Relaxed structures: amorphous In72Si22Ge6 oxide

A learned potential made each cell by melting and quenching, and DFT then relaxed it at 0 K.

A cell of the glass, with its volume free (Ge2In28O64Si9), relaxed in r2SCAN+rVV10:
103
Lattice="11.018 0 0 0 11.018 0 0 0 11.018" pbc="T T T"
O 5.488 9.402 0.033
Ge 7.223 9.656 0.084
Si 7.945 1.675 0.184
In 4.945 7.444 0.25
In 3.917 2.919 0.404
In 9.526 5.994 0.369
O 6.91 6.724 0.391
O 7.025 0.351 0.567
O 3.092 6.739 0.554
O 7.06 2.87 0.785
Si 2.072 9.867 0.803
O 1.757 3.236 0.941
O 9.363 1.455 0.959
O 1.022 8.614 1.09
O 1.258 0.208 1.162
O 4.886 4.632 1.175
O 8.188 8.824 1.267
In 4.999 0.145 1.607
O 3.383 9.712 1.746
In 10.237 9.023 2.056
O 7.924 4.976 2.199
O 9.819 6.898 2.252
O 4.734 2.102 2.416
O 10.566 3.36 2.44
In 3.528 5.754 2.411
Si 1.154 3.549 2.516
In 7.45 7.072 2.462
In 6.22 3.681 2.627
O 1.504 5.128 2.687
O 5.295 7.13 2.758
O 5.83 9.911 3.012
O 9.317 10.531 3.032
In 9.739 1.503 3.117
O 1.948 2.594 3.481
In 4.002 8.86 3.562
In 0.773 6.845 3.662
O 7.607 1.301 3.841
O 0.421 8.836 3.829
O 4.521 4.513 3.945
In 9.09 4.745 3.908
O 2.871 7.111 3.925
In 7.454 10.221 4.187
O 3.304 10.69 4.33
In 3.787 2.417 4.374
O 7.204 3.699 4.542
O 7.415 6.314 4.544
O 9.85 3.079 4.859
In 5.324 6.238 4.874
O 8.557 8.672 4.943
O 10.433 5.993 4.981
Si 7.014 2.193 5.1
O 10.388 0.679 5.153
O 5.499 1.849 5.428
O 4.998 8.402 5.41
In 10.381 9.553 5.452
Ge 2.636 10.915 5.878
O 2.542 1.637 5.983
Si 9.774 1.934 5.956
In 8.66 6.861 6.161
O 8.123 1.761 6.319
O 6.543 10.311 6.362
O 1.218 10.107 6.514
Si 5.228 9.412 6.648
O 1.903 4.642 6.826
O 5.109 6.122 6.929
O 10.367 7.88 7.035
O 3.886 10.321 7.08
In 0.385 5.998 7.159
O 9.546 5.12 7.339
O 9.352 10.409 7.341
O 10.486 2.191 7.403
O 4.192 3.383 7.568
In 2.108 2.793 7.66
O 6.899 3.49 7.896
O 7.498 7.117 7.895
In 0.208 0.198 7.974
In 7.502 0.317 7.998
O 5.326 8.561 8.045
Si 5.91 7.022 8.06
In 3.475 5.375 8.176
Si 5.514 2.818 8.355
O 5.545 1.149 8.465
In 8.936 3.561 8.526
O 1.93 6.775 8.486
O 1.955 1.067 8.781
In 9.488 8.767 8.785
In 3.742 10.962 9.213
O 5.215 6.301 9.381
O 7.732 9.702 9.44
O 8.295 1.686 9.587
O 2.488 3.976 9.662
O 10.649 10.411 9.768
O 5.244 3.4 9.868
O 0.019 2.982 9.951
O 8.555 4.683 10.204
O 10.273 7.534 10.177
O 2.541 9.527 10.259
In 1.408 7.38 10.39
Si 1.137 3.977 10.574
In 6.568 4.769 10.695
In 0.053 1.097 10.835
O 3.964 0.934 10.998
O 0.536 5.402 10.958

A cell of the glass, with its volume free (Ge3In28O64Si8), relaxed in r2SCAN+rVV10:
103
Lattice="11.0551 0 0 0 11.0551 0 0 0 11.0551" pbc="T T T"
O 0.074 2.56 0.105
O 9.245 10.105 0.157
O 5.777 3.367 0.664
O 2.178 7.764 0.714
O 3.216 10.732 0.857
O 9.362 4.371 0.978
O 2.048 3.972 1.084
O 8.638 7.591 1.066
In 5.046 9.801 1.131
In 2.484 1.714 1.258
In 5.131 6.297 1.303
Si 9.175 9.125 1.431
O 6.37 0.615 1.512
Ge 10.165 2.82 1.522
O 8.994 1.52 1.633
In 1.439 5.968 1.565
In 1.556 9.671 1.567
O 7.165 5.539 1.662
Ge 5.782 2.247 1.942
Ge 8.925 5.893 1.963
O 10.637 9.067 2.101
O 1.118 0.634 2.342
O 10.613 6.26 2.441
O 5.629 8.216 2.364
O 8.152 9.741 2.517
O 4.159 1.966 2.6
O 4.718 5.125 2.948
O 10.821 3.127 3.142
In 8.126 0.715 3.305
O 6.853 2.635 3.332
O 1.923 5.645 3.507
O 1.537 8.918 3.637
O 8.67 5.355 3.675
In 6.589 4.73 3.799
In 6.826 8.631 3.923
O 3.853 10.072 3.978
In 0.627 1.415 4.222
In 0.081 5.054 4.235
In 10.541 8.935 4.22
In 3.322 4.487 4.403
O 6.617 10.89 4.359
In 3.831 1.078 4.494
O 9.883 0.095 4.563
O 2.462 2.592 4.65
Si 2.536 9.538 4.751
O 6.715 6.603 4.88
O 8.656 8.588 5.026
O 10.94 7.058 5.213
O 1.874 10.972 5.331
O 5.143 4.115 5.46
In 8.88 6.515 5.479
O 9.774 4.531 5.781
O 5.671 9.028 5.799
Si 6.019 10.628 5.836
O 0.145 2.319 6.002
O 1.825 5.007 6.131
O 2.465 8.629 6.143
O 4.856 0.636 6.213
O 8.68 2.139 6.533
In 9.304 0.03 6.646
Si 9.96 3.167 6.62
In 6.1 7.18 6.751
In 1.307 6.918 6.854
O 7.143 10.805 7.011
Si 5.08 4.189 7.11
O 10.922 9.89 7.345
In 1.683 3.281 7.356
O 4.682 5.778 7.449
O 8.052 6.472 7.357
In 1.908 10.443 7.482
O 3.86 3.253 7.635
O 6.471 3.811 7.803
O 10.671 6.711 8.032
O 1.892 1.363 8.104
O 10.542 3.479 8.085
In 7.422 2.026 8.202
O 5.826 8.104 8.544
Si 9.164 6.615 8.556
O 3.662 10.401 8.607
In 5.716 10.135 8.698
O 8.903 0.299 8.775
In 3.849 1.476 8.821
O 2.287 7.337 8.913
O 5.866 1.092 9.214
O 8.771 8.042 9.272
In 10.057 9.709 9.299
O 1.776 4.202 9.369
In 4.313 6.749 9.353
O 8.971 5.393 9.613
In 10.759 4.312 9.971
O 8.163 2.558 10.085
O 6.226 5.966 10.249
O 0.723 9.08 10.219
Si 1.383 7.59 10.28
In 7.044 7.853 10.468
O 3.387 2.507 10.595
O 6.608 9.912 10.628
Si 2.765 4.033 10.653
In 7.352 4.328 10.737
O 0.491 6.266 10.688
O 3.689 5.358 10.808
In 7.85 0.654 10.904
O 4.814 7.954 11.046

A cell of the glass, with its volume free (Ge2In28O64Si9), relaxed in r2SCAN+rVV10:
103
Lattice="11.1217 0 0 0 11.1217 0 0 0 11.1217" pbc="T T T"
In 2.053 10.393 0.191
In 4.607 1.783 0.314
In 10.176 8.071 0.252
O 9.58 2.112 0.435
O 2.412 8.151 0.389
Si 10.832 3.128 0.634
O 0.002 9.989 0.597
In 5.459 7.944 1.335
In 8.187 5.172 1.357
O 8.382 11.069 1.405
O 0.759 2.198 1.492
O 10.243 4.356 1.52
O 8.469 8.389 1.53
In 10.443 0.486 1.65
O 6.509 6.367 1.816
O 2.419 0.083 2.137
O 11.045 7.398 2.062
O 6.228 9.732 2.134
O 5.027 1.306 2.222
Si 7.851 9.755 2.188
In 1.958 7.437 2.336
O 6.925 3.947 2.58
O 3.876 8.469 2.612
O 1.909 5.39 2.851
In 4.263 10.621 2.988
In 2.1 1.947 3.167
O 3.615 3.461 3.217
O 8.835 5.851 3.327
In 10.83 4.673 3.47
In 9.533 7.774 3.473
O 9.946 0.922 3.582
In 5.676 2.706 3.601
O 8.561 9.678 3.664
In 6.616 5.715 3.797
Si 3.103 4.879 3.887
O 4.412 5.887 3.923
O 7.298 1.42 4.344
O 0.736 3.033 4.285
O 2.146 7.693 4.448
Si 8.924 1.887 4.458
O 9.186 3.474 4.466
O 3.172 1.019 4.714
In 4.316 7.949 4.681
O 11.015 8.79 4.748
O 6.399 7.682 4.796
O 4.878 10.037 4.869
O 11.055 6.138 5.065
O 2.481 4.777 5.39
Si 0.792 7.547 5.359
In 9.73 10.314 5.38
O 5.391 3.317 5.552
O 8.817 7.506 5.594
In 6.264 0.187 5.842
O 7.083 5.289 5.833
O 9.34 1.199 5.903
Si 7.383 8.117 6.02
In 9.148 5.498 6.121
O 7.664 9.752 6.15
Si 3.11 1.002 6.34
In 0.792 3.31 6.321
Si 6.06 4.298 6.644
O 4.026 7.521 6.701
O 1.293 7.545 6.897
O 2.112 10.904 6.876
O 4.617 0.879 6.987
O 2.574 2.379 7.001
O 10.005 3.968 7.177
In 2.867 5.769 7.157
In 2.811 9.068 7.44
O 10.152 9.891 7.381
O 4.913 5.113 7.498
O 7.023 7.813 7.584
O 7.194 0.817 7.655
In 9.007 2.14 7.729
O 6.984 3.463 7.721
O 0.122 1.909 7.855
O 1.444 4.554 8.063
O 9.315 6.238 8.153
O 4.709 9.504 8.28
In 8.224 10.01 8.352
In 5.603 2.062 8.488
In 5.24 7.087 8.548
In 0.273 11.05 8.508
In 1.842 2.602 9.09
In 10.87 5.253 9.099
O 3.074 6.831 9.142
O 9.302 0.576 9.246
O 1.778 9.18 9.298
Ge 8.218 6.805 9.415
O 3.854 2.577 9.71
O 6.67 6.116 9.693
O 8.801 8.463 9.744
Ge 5.174 9.874 9.906
O 1.449 0.748 9.993
Si 1.976 7.682 9.993
O 6.813 10.446 9.96
O 0.533 6.948 10.125
O 0.367 3.681 10.377
O 6.396 2.177 10.469
O 5.143 8.224 10.497
In 7.97 0.957 10.789
O 9.151 6.022 10.803
O 4.157 10.844 10.973

A cell of the glass, with its volume free (Ge2In28O62Si8), relaxed in r2SCAN+rVV10:
100
Lattice="10.9429 0 0 0 10.9429 0 0 0 10.9429" pbc="T T T"
In 10.381 0.452 0.26
O 2.965 3.47 0.385
O 5.28 7.945 0.35
O 5.46 4.835 0.5
O 5.329 1.482 0.555
O 8.547 1.414 0.701
O 9.395 4.816 0.812
O 10.426 9.468 1.105
Si 8.991 8.694 1.235
O 3.13 6.551 1.413
In 6.8 0.349 1.546
In 4.732 3.128 1.698
In 8.282 3.308 1.662
In 5.261 6.478 1.795
O 0.711 0.769 1.914
O 1.158 4.937 2.047
O 2.995 9.399 2.035
O 7.983 9.706 2.054
O 9.135 7.576 2.396
In 10.152 5.81 2.507
Si 2.028 6.219 2.566
O 6.73 2.249 2.708
O 0.874 7.345 2.693
In 0.922 9.456 2.728
O 9.829 2.486 3.043
O 5.408 10.899 3.078
O 5.157 4.765 3.193
O 6.482 7.302 3.163
Si 10.915 1.309 3.255
O 8.359 4.781 3.33
O 3.526 2.657 3.369
Ge 4.04 9.885 3.379
O 2.705 5.962 4.019
In 7.97 8.623 3.971
O 10.511 10.831 3.986
O 2.912 0.134 4.227
O 1.056 2.049 4.22
Si 2.631 1.728 4.336
In 6.692 5.69 4.469
In 6.634 1.165 4.556
O 4.345 8.69 4.622
In 9.518 3.766 4.796
In 3.808 4.315 4.85
O 1.416 8.805 4.791
O 10.577 5.608 4.875
O 7.228 10.217 5.123
O 8.447 1.994 5.349
O 9.695 8.332 5.252
In 1.326 6.705 5.43
O 7.257 7.384 5.686
O 2.939 2.404 5.801
O 5.668 2.449 5.9
In 10.874 9.908 5.892
O 8.088 4.819 6.071
O 5.201 5.262 6.085
In 2.987 9.374 6.12
In 9.102 6.721 6.439
O 2.423 4.999 6.549
In 6.144 9.004 6.483
O 10.466 2.749 6.65
O 4.649 10.483 6.652
Si 9.12 1.816 6.812
O 9.414 0.217 7.039
O 1.605 10.696 6.985
In 6.594 3.881 7.125
O 2.229 7.626 7.119
In 4.352 1.466 7.187
In 1.406 3.362 7.334
In 3.989 6.178 7.778
O 8.058 2.363 7.911
O 5.324 7.779 7.995
O 10.414 9.067 7.999
O 10.129 6.272 8.142
O 7.693 9.265 8.057
O 2.729 2.071 8.348
Si 9.126 9.998 8.255
O 5.376 4.451 8.736
In 0.848 7.542 8.847
O 5.458 1.351 8.943
In 2.069 10.735 9.008
O 1.24 3.837 9.399
O 2.874 6.568 9.547
O 4.153 9.953 9.564
O 9.09 10.921 9.566
In 7.473 1.458 9.734
O 7.201 6.041 9.7
In 6.511 8.41 9.707
O 0.755 1.292 9.892
Ge 2.213 2.404 10.107
Si 6.327 4.704 10.069
In 9.258 6.095 10.122
O 1.535 9.093 10.095
Si 4.816 0.441 10.213
O 7.322 3.461 10.392
O 3.188 0.917 10.541
O 6.375 10.527 10.502
O 0.264 6.605 10.646
O 8.476 8.137 10.746
In 1.829 5.229 10.862
In 3.322 8.378 10.868

A cell of the glass, with its volume free (Ge3In26O61Si8), relaxed in r2SCAN+rVV10:
98
Lattice="10.9417 0 0 0 10.9417 0 0 0 10.9417" pbc="T T T"
In 0.956 2.86 0.03
O 3.61 7.556 0.148
O 6.177 8.861 0.084
O 2.391 4.398 0.25
Si 10.607 10.604 0.231
O 7.564 2.556 0.386
In 4.118 3.189 0.391
Si 5.233 7.556 0.397
O 2.84 10.08 0.687
O 10.854 1.136 0.808
O 8.814 7.674 0.85
Ge 10.53 7.775 0.938
O 7.703 5.346 1.016
In 2.281 6.236 1.047
O 2.974 1.625 1.24
O 10.472 3.733 1.254
O 10.875 9.45 1.379
Ge 6.96 3.833 1.484
In 7.188 9.964 1.519
O 5.26 4.05 1.778
In 9.267 2.059 1.924
O 5.542 7.104 1.923
O 0.409 6.717 2.06
O 8.729 0.132 2.408
In 3.493 10.844 2.526
In 7.535 6.726 2.667
O 5.527 10.455 2.744
O 7.738 3.131 2.914
O 2.923 6.816 2.882
In 10.646 4.73 2.981
O 7.779 8.734 3.198
O 8.983 5.669 3.675
O 10.273 2.718 3.842
In 4.56 6.133 3.796
O 2.485 9.563 3.838
O 6.387 5.402 3.917
O 3.094 1.379 4
In 1.464 7.712 4.004
In 9.529 9.955 4.039
O 3.29 4.348 4.199
O 0.63 5.681 4.52
In 6.312 9.622 4.516
O 0.324 0.408 4.746
Si 3.074 2.84 4.666
O 10.564 8.315 4.704
In 7.568 4.038 4.8
Si 0.1 1.998 5.068
O 5.481 7.756 5.078
O 1.511 2.908 5.298
O 8.049 10.543 5.377
In 9.679 6.45 5.517
In 2.368 10.767 5.485
O 5.163 0.04 5.706
O 6.824 2.213 5.673
O 2.503 7.065 5.848
O 4.195 2.621 5.876
O 7.932 7.394 6.011
Si 5.431 1.579 6.145
In 1.748 5.087 6.128
O 8.902 4.548 6.19
Si 6.38 7.234 6.414
O 10.273 2.061 6.505
O 3.361 9.371 6.73
In 8.385 1.06 6.779
O 5.873 5.744 6.865
O 2.139 1.034 7.142
O 0.052 5.77 7.195
Si 2.611 8.01 7.164
O 2.953 4.498 7.647
O 6.052 8.249 7.64
O 5.256 1.402 7.786
O 1.185 8.488 7.872
In 5.173 10.031 7.876
In 9.596 3.987 8.041
O 9.64 10.725 8
In 3.384 2.546 8.064
In 0.458 0.925 8.309
O 8.097 2.496 8.264
O 3.33 7.293 8.435
In 4.62 5.602 8.493
In 10.584 7.228 8.591
O 7.165 10.699 8.719
O 8.818 8.373 9.018
O 0.059 2.826 9.085
Si 8.609 9.995 9.051
O 9.319 5.668 9.289
O 3.686 10.314 9.264
O 4.914 3.633 9.385
In 6.576 2.001 9.509
O 2.429 1.753 9.746
In 2.327 8.838 9.888
O 0.651 10.36 9.899
O 5.748 6.468 10.165
In 7.816 6.655 10.195
O 0.71 7.423 10.503
O 9.031 10.457 10.612
Ge 3.445 0.525 10.663
O 5.106 1.209 10.778

A cell of the glass, with its volume free (Ge2In28O64Si9), relaxed in r2SCAN+rVV10:
103
Lattice="10.9257 0 0 0 10.9257 0 0 0 10.9257" pbc="T T T"
O 10.292 3.636 0.08
O 7.846 10.513 0.08
In 0.604 10.092 0.176
O 7.69 7.937 0.299
Si 8.715 9.174 0.39
O 2.284 0.549 0.572
O 3.174 6.999 0.577
In 5.264 2.607 0.667
O 10.426 1.01 0.99
O 1.838 3.402 1.091
In 4.709 5.671 1.206
In 8.952 2.645 1.322
O 3.837 9.419 1.504
O 1.279 8.689 1.58
Si 2.778 8.145 1.69
In 6.486 0.143 1.764
O 9.393 9.312 1.852
O 5.965 4.087 2.283
O 4.829 1.473 2.432
O 6.067 6.672 2.515
In 2.986 0.278 2.596
Si 2.102 3.829 2.558
O 8.044 1.231 2.688
O 3.464 4.724 2.765
O 6.661 9.415 2.827
In 9.978 0.266 2.898
O 8.446 3.944 2.977
Ge 7.149 5.293 3.072
O 3.211 7.499 3.131
O 8.74 6.336 3.243
O 1.07 4.854 3.383
O 2.474 2.489 3.501
In 8.344 8.317 3.471
O 1.061 10.887 3.51
O 10.344 2.314 3.824
In 5.17 8.321 3.754
In 4.666 3.001 3.995
In 10.065 4.848 4.079
O 3.952 10.02 4.187
In 2.595 6.019 4.521
O 9.463 9.819 4.529
In 8.406 2.413 4.755
O 6.708 5.468 4.812
In 1.162 1.796 5.025
O 6.414 2.875 5.109
O 6.974 8.229 5.133
In 0.6 9.543 5.095
O 1.085 7.533 5.231
O 4.163 4.683 5.322
O 4.153 1.445 5.536
O 4.467 7.138 5.463
Si 5.36 5.746 5.656
O 1.962 0.055 5.924
O 9.166 4.173 5.857
In 7.514 9.98 5.944
Ge 3.843 10.623 5.86
O 0.834 5.244 6.094
O 8.008 1.005 6.243
O 9.632 6.964 6.437
O 10.627 1.851 6.538
Si 0.342 6.739 6.492
O 2.125 2.883 6.573
O 5.54 10.489 6.675
In 5.818 1.821 6.775
O 3.239 9.244 6.929
O 10.747 9.753 7.112
In 8.196 5.427 7.237
O 5.948 5.971 7.179
In 0.209 3.631 7.429
In 4.621 7.921 7.65
In 9.63 0.61 7.826
O 4.395 3.135 7.932
Si 2.886 2.49 7.967
O 0.725 7.308 7.963
O 8.19 9.852 8.006
In 1.681 10.339 8.001
In 9.661 8.284 8.246
O 3.152 0.918 8.42
O 7.12 4.036 8.518
O 3.575 6.351 8.523
O 9.981 4.91 8.608
O 6.609 1.52 8.673
O 8.023 6.997 8.751
In 5.049 4.867 8.906
O 9.125 2.256 8.963
O 1.757 3.174 8.996
O 0.364 0.47 9.33
Si 7.619 2.674 9.267
O 5.125 9.089 9.315
In 6.616 10.469 9.284
In 1.981 6.937 9.7
O 2.079 9.119 9.724
O 9.923 8.967 10.239
Si 10.13 5.077 10.255
Si 7.57 6.618 10.289
O 6.055 6.104 10.378
In 3.726 10.288 10.412
O 0.373 6.103 10.599
In 0.94 2.153 10.672
O 4.308 4.124 10.731
O 8.66 5.546 10.839
O 5.366 0.569 10.904
O 7.316 2.723 10.895
